Relaxed structures from a DFT study of CH2COH adsorbed on Ir(111)

They can include metastable forms and reference structures, such as a clean host or a free molecule. Learned potentials proposed many of the starting structures, and made any amorphous part.

A slab (C2H3Ir96O), relaxed in rev-vdW-DF2 with the first 64 atoms held:
102
Lattice="10.9144 0 0 -5.4572 9.4522 0 0 0 27.5" pbc="T T F"
Ir 1.364 0.788 6
Ir 4.093 0.788 6
Ir 6.822 0.788 6
Ir 9.55 0.788 6
Ir 0 3.151 6
Ir 2.729 3.151 6
Ir 5.457 3.151 6
Ir 8.186 3.151 6
Ir -1.364 5.514 6
Ir 1.364 5.514 6
Ir 4.093 5.514 6
Ir 6.822 5.514 6
Ir -2.729 7.877 6
Ir 0 7.877 6
Ir 2.729 7.877 6
Ir 5.457 7.877 6
Ir 0 0 8.228
Ir 2.729 0 8.228
Ir 5.457 0 8.228
Ir 8.186 0 8.228
Ir -1.364 2.363 8.228
Ir 1.364 2.363 8.228
Ir 4.093 2.363 8.228
Ir 6.822 2.363 8.228
Ir -2.729 4.726 8.228
Ir 0 4.726 8.228
Ir 2.729 4.726 8.228
Ir 5.457 4.726 8.228
Ir -4.093 7.089 8.228
Ir -1.364 7.089 8.228
Ir 1.364 7.089 8.228
Ir 4.093 7.089 8.228
Ir 0 1.575 10.456
Ir 2.729 1.575 10.456
Ir 5.457 1.575 10.456
Ir 8.186 1.575 10.456
Ir -1.364 3.938 10.456
Ir 1.364 3.938 10.456
Ir 4.093 3.938 10.456
Ir 6.822 3.938 10.456
Ir -2.729 6.301 10.456
Ir 0 6.301 10.456
Ir 2.729 6.301 10.456
Ir 5.457 6.301 10.456
Ir -4.093 8.665 10.456
Ir -1.364 8.665 10.456
Ir 1.364 8.665 10.456
Ir 4.093 8.665 10.456
Ir 1.364 0.788 12.684
Ir 4.093 0.788 12.684
Ir 6.822 0.788 12.684
Ir 9.55 0.788 12.684
Ir 0 3.151 12.684
Ir 2.729 3.151 12.684
Ir 5.457 3.151 12.684
Ir 8.186 3.151 12.684
Ir -1.364 5.514 12.684
Ir 1.364 5.514 12.684
Ir 4.093 5.514 12.684
Ir 6.822 5.514 12.684
Ir -2.729 7.877 12.684
Ir 0 7.877 12.684
Ir 2.729 7.877 12.684
Ir 5.457 7.877 12.684
Ir 0.003 0.016 14.904
Ir 2.728 0.001 14.899
Ir 5.467 0.001 14.898
Ir 8.199 0.018 14.918
Ir 1.356 2.35 14.915
Ir -1.36 2.354 14.917
Ir 4.096 2.357 14.911
Ir 6.835 2.358 14.914
Ir -2.723 4.716 14.898
Ir 0.005 4.712 14.899
Ir 2.73 4.715 14.896
Ir 5.461 4.718 14.901
Ir -4.09 7.093 14.904
Ir -1.358 7.087 14.896
Ir 1.373 7.09 14.901
Ir 4.099 7.097 14.897
Ir 2.752 1.565 17.089
Ir 5.465 1.562 17.083
Ir 1.387 3.944 17.076
Ir 4.103 3.934 17.083
Ir 6.828 3.94 17.079
Ir -1.364 3.98 17.076
Ir -2.714 6.298 17.078
Ir 0.017 6.301 17.083
Ir 2.743 6.289 17.081
Ir 5.471 6.287 17.081
Ir -4.072 8.646 17.084
Ir 1.366 8.648 17.08
Ir 4.106 8.617 17.062
Ir -1.352 8.657 17.081
Ir 0.019 1.564 17.25
Ir 8.181 1.563 17.2
C -0.614 1.741 19.062
C 8.844 1.565 19.225
H 8.614 0.588 19.684
H 8.388 2.366 19.828
H 1.031 2.187 19.859
O 0.092 2.064 20.131

A slab (C2H3Ir96O), relaxed in rev-vdW-DF2 with the first 64 atoms held:
102
Lattice="10.9144 0 0 -5.4572 9.4522 0 0 0 27.5" pbc="T T F"
Ir 1.364 0.788 6
Ir 4.093 0.788 6
Ir 6.822 0.788 6
Ir 9.55 0.788 6
Ir 0 3.151 6
Ir 2.729 3.151 6
Ir 5.457 3.151 6
Ir 8.186 3.151 6
Ir -1.364 5.514 6
Ir 1.364 5.514 6
Ir 4.093 5.514 6
Ir 6.822 5.514 6
Ir -2.729 7.877 6
Ir 0 7.877 6
Ir 2.729 7.877 6
Ir 5.457 7.877 6
Ir 0 0 8.228
Ir 2.729 0 8.228
Ir 5.457 0 8.228
Ir 8.186 0 8.228
Ir -1.364 2.363 8.228
Ir 1.364 2.363 8.228
Ir 4.093 2.363 8.228
Ir 6.822 2.363 8.228
Ir -2.729 4.726 8.228
Ir 0 4.726 8.228
Ir 2.729 4.726 8.228
Ir 5.457 4.726 8.228
Ir -4.093 7.089 8.228
Ir -1.364 7.089 8.228
Ir 1.364 7.089 8.228
Ir 4.093 7.089 8.228
Ir 0 1.575 10.456
Ir 2.729 1.575 10.456
Ir 5.457 1.575 10.456
Ir 8.186 1.575 10.456
Ir -1.364 3.938 10.456
Ir 1.364 3.938 10.456
Ir 4.093 3.938 10.456
Ir 6.822 3.938 10.456
Ir -2.729 6.301 10.456
Ir 0 6.301 10.456
Ir 2.729 6.301 10.456
Ir 5.457 6.301 10.456
Ir -4.093 8.665 10.456
Ir -1.364 8.665 10.456
Ir 1.364 8.665 10.456
Ir 4.093 8.665 10.456
Ir 1.364 0.788 12.684
Ir 4.093 0.788 12.684
Ir 6.822 0.788 12.684
Ir 9.55 0.788 12.684
Ir 0 3.151 12.684
Ir 2.729 3.151 12.684
Ir 5.457 3.151 12.684
Ir 8.186 3.151 12.684
Ir -1.364 5.514 12.684
Ir 1.364 5.514 12.684
Ir 4.093 5.514 12.684
Ir 6.822 5.514 12.684
Ir -2.729 7.877 12.684
Ir 0 7.877 12.684
Ir 2.729 7.877 12.684
Ir 5.457 7.877 12.684
Ir -1.352 2.362 14.899
Ir 1.381 2.37 14.907
Ir 4.093 2.371 14.901
Ir 6.822 2.361 14.899
Ir 0.015 4.725 14.899
Ir 2.732 4.725 14.919
Ir 5.448 4.72 14.898
Ir 8.188 4.718 14.91
Ir -1.356 7.08 14.902
Ir 1.372 7.076 14.907
Ir 4.093 7.073 14.911
Ir 6.819 7.078 14.899
Ir -5.453 9.448 14.904
Ir -2.725 9.447 14.889
Ir 0.004 9.449 14.907
Ir 2.733 9.445 14.894
Ir 2.745 1.511 17.064
Ir 0.007 1.566 17.087
Ir 5.473 1.563 17.089
Ir 8.2 1.571 17.078
Ir -1.336 3.922 17.082
Ir 6.818 3.926 17.084
Ir -2.718 6.288 17.083
Ir -0.007 6.298 17.075
Ir 5.488 6.296 17.073
Ir -4.081 8.646 17.08
Ir -1.353 8.646 17.081
Ir 1.374 8.674 17.077
Ir 4.111 8.672 17.08
Ir 1.378 3.914 17.195
Ir 4.106 3.911 17.194
Ir 2.735 6.353 17.157
C 2.751 4.196 18.791
C 2.749 5.639 19.145
H 2.75 2.418 19.52
H 1.845 5.95 19.692
H 3.656 5.952 19.684
O 2.745 3.348 19.85

A slab (C2H3Ir96O), relaxed in rev-vdW-DF2 with the first 64 atoms held:
102
Lattice="10.9144 0 0 -5.4572 9.4522 0 0 0 27.5" pbc="T T F"
Ir 1.364 0.788 6
Ir 4.093 0.788 6
Ir 6.822 0.788 6
Ir 9.55 0.788 6
Ir 0 3.151 6
Ir 2.729 3.151 6
Ir 5.457 3.151 6
Ir 8.186 3.151 6
Ir -1.364 5.514 6
Ir 1.364 5.514 6
Ir 4.093 5.514 6
Ir 6.822 5.514 6
Ir -2.729 7.877 6
Ir 0 7.877 6
Ir 2.729 7.877 6
Ir 5.457 7.877 6
Ir 0 0 8.228
Ir 2.729 0 8.228
Ir 5.457 0 8.228
Ir 8.186 0 8.228
Ir -1.364 2.363 8.228
Ir 1.364 2.363 8.228
Ir 4.093 2.363 8.228
Ir 6.822 2.363 8.228
Ir -2.729 4.726 8.228
Ir 0 4.726 8.228
Ir 2.729 4.726 8.228
Ir 5.457 4.726 8.228
Ir -4.093 7.089 8.228
Ir -1.364 7.089 8.228
Ir 1.364 7.089 8.228
Ir 4.093 7.089 8.228
Ir 0 1.575 10.456
Ir 2.729 1.575 10.456
Ir 5.457 1.575 10.456
Ir 8.186 1.575 10.456
Ir -1.364 3.938 10.456
Ir 1.364 3.938 10.456
Ir 4.093 3.938 10.456
Ir 6.822 3.938 10.456
Ir -2.729 6.301 10.456
Ir 0 6.301 10.456
Ir 2.729 6.301 10.456
Ir 5.457 6.301 10.456
Ir -4.093 8.665 10.456
Ir -1.364 8.665 10.456
Ir 1.364 8.665 10.456
Ir 4.093 8.665 10.456
Ir 1.364 0.788 12.684
Ir 4.093 0.788 12.684
Ir 6.822 0.788 12.684
Ir 9.55 0.788 12.684
Ir 0 3.151 12.684
Ir 2.729 3.151 12.684
Ir 5.457 3.151 12.684
Ir 8.186 3.151 12.684
Ir -1.364 5.514 12.684
Ir 1.364 5.514 12.684
Ir 4.093 5.514 12.684
Ir 6.822 5.514 12.684
Ir -2.729 7.877 12.684
Ir 0 7.877 12.684
Ir 2.729 7.877 12.684
Ir 5.457 7.877 12.684
Ir 1.367 2.351 14.897
Ir 4.099 2.353 14.903
Ir 6.826 2.352 14.897
Ir 9.554 2.352 14.898
Ir -2.724 4.724 14.897
Ir 0.008 4.729 14.899
Ir 2.734 4.735 14.898
Ir 5.459 4.727 14.902
Ir -4.093 7.089 14.899
Ir -1.352 7.09 14.9
Ir 1.374 7.104 14.908
Ir 4.093 7.107 14.916
Ir -2.724 9.447 14.909
Ir 0.016 9.442 14.915
Ir 2.733 9.442 14.917
Ir 5.452 9.442 14.913
Ir 0.013 1.573 17.076
Ir 2.736 1.569 17.083
Ir 5.461 1.58 17.08
Ir 8.198 1.615 17.067
Ir -1.348 3.934 17.082
Ir 1.376 3.922 17.081
Ir 4.103 3.927 17.079
Ir 6.831 3.936 17.079
Ir 2.744 6.25 17.069
Ir -2.717 6.292 17.082
Ir -0.003 6.281 17.079
Ir 5.479 6.284 17.084
Ir -4.074 8.653 17.084
Ir -1.361 8.652 17.086
Ir 4.122 8.654 17.197
Ir 1.372 8.659 17.257
C 2.015 8.499 19.067
C 3.473 8.666 19.226
H 9.168 0.19 19.683
H 3.925 7.863 19.831
H 0.367 8.091 19.88
O 1.308 8.21 20.145

A slab (C2H3Ir96O), relaxed in rev-vdW-DF2 with the first 64 atoms held:
102
Lattice="10.9144 0 0 -5.4572 9.4522 0 0 0 27.5" pbc="T T F"
Ir 1.364 0.788 6
Ir 4.093 0.788 6
Ir 6.822 0.788 6
Ir 9.55 0.788 6
Ir 0 3.151 6
Ir 2.729 3.151 6
Ir 5.457 3.151 6
Ir 8.186 3.151 6
Ir -1.364 5.514 6
Ir 1.364 5.514 6
Ir 4.093 5.514 6
Ir 6.822 5.514 6
Ir -2.729 7.877 6
Ir 0 7.877 6
Ir 2.729 7.877 6
Ir 5.457 7.877 6
Ir 0 0 8.228
Ir 2.729 0 8.228
Ir 5.457 0 8.228
Ir 8.186 0 8.228
Ir -1.364 2.363 8.228
Ir 1.364 2.363 8.228
Ir 4.093 2.363 8.228
Ir 6.822 2.363 8.228
Ir -2.729 4.726 8.228
Ir 0 4.726 8.228
Ir 2.729 4.726 8.228
Ir 5.457 4.726 8.228
Ir -4.093 7.089 8.228
Ir -1.364 7.089 8.228
Ir 1.364 7.089 8.228
Ir 4.093 7.089 8.228
Ir 0 1.575 10.456
Ir 2.729 1.575 10.456
Ir 5.457 1.575 10.456
Ir 8.186 1.575 10.456
Ir -1.364 3.938 10.456
Ir 1.364 3.938 10.456
Ir 4.093 3.938 10.456
Ir 6.822 3.938 10.456
Ir -2.729 6.301 10.456
Ir 0 6.301 10.456
Ir 2.729 6.301 10.456
Ir 5.457 6.301 10.456
Ir -4.093 8.665 10.456
Ir -1.364 8.665 10.456
Ir 1.364 8.665 10.456
Ir 4.093 8.665 10.456
Ir 1.364 0.788 12.684
Ir 4.093 0.788 12.684
Ir 6.822 0.788 12.684
Ir 9.55 0.788 12.684
Ir 0 3.151 12.684
Ir 2.729 3.151 12.684
Ir 5.457 3.151 12.684
Ir 8.186 3.151 12.684
Ir -1.364 5.514 12.684
Ir 1.364 5.514 12.684
Ir 4.093 5.514 12.684
Ir 6.822 5.514 12.684
Ir -2.729 7.877 12.684
Ir 0 7.877 12.684
Ir 2.729 7.877 12.684
Ir 5.457 7.877 12.684
Ir 5.466 0.007 14.892
Ir 1.363 2.357 14.899
Ir 4.101 2.371 14.893
Ir 6.827 2.368 14.909
Ir 9.553 2.354 14.896
Ir -2.728 4.725 14.894
Ir 0.003 4.723 14.895
Ir 2.736 4.727 14.896
Ir 5.464 4.743 14.916
Ir -1.364 7.088 14.898
Ir 1.371 7.091 14.891
Ir 4.103 7.087 14.915
Ir 6.814 7.079 14.903
Ir -2.742 9.443 14.921
Ir 2.749 9.443 14.921
Ir 5.455 9.436 14.922
Ir 0.005 1.599 17.083
Ir 2.751 1.588 17.081
Ir 5.464 1.577 17.079
Ir 8.196 1.584 17.083
Ir -1.356 3.931 17.08
Ir 1.371 3.923 17.083
Ir 4.101 3.938 17.079
Ir 6.829 3.944 17.085
Ir -2.687 6.28 17.073
Ir 0.006 6.295 17.077
Ir 2.686 6.264 17.059
Ir -4.012 8.694 17.081
Ir -1.333 8.665 17.075
Ir 1.349 8.665 17.07
Ir 5.463 6.283 17.218
Ir 4.049 8.673 17.228
C 5.242 7.518 18.792
C 4.025 8.045 19.32
O -4.482 8.128 19.256
H 3.189 7.363 19.497
H -4.696 8.909 19.816
H 4.086 8.87 20.044
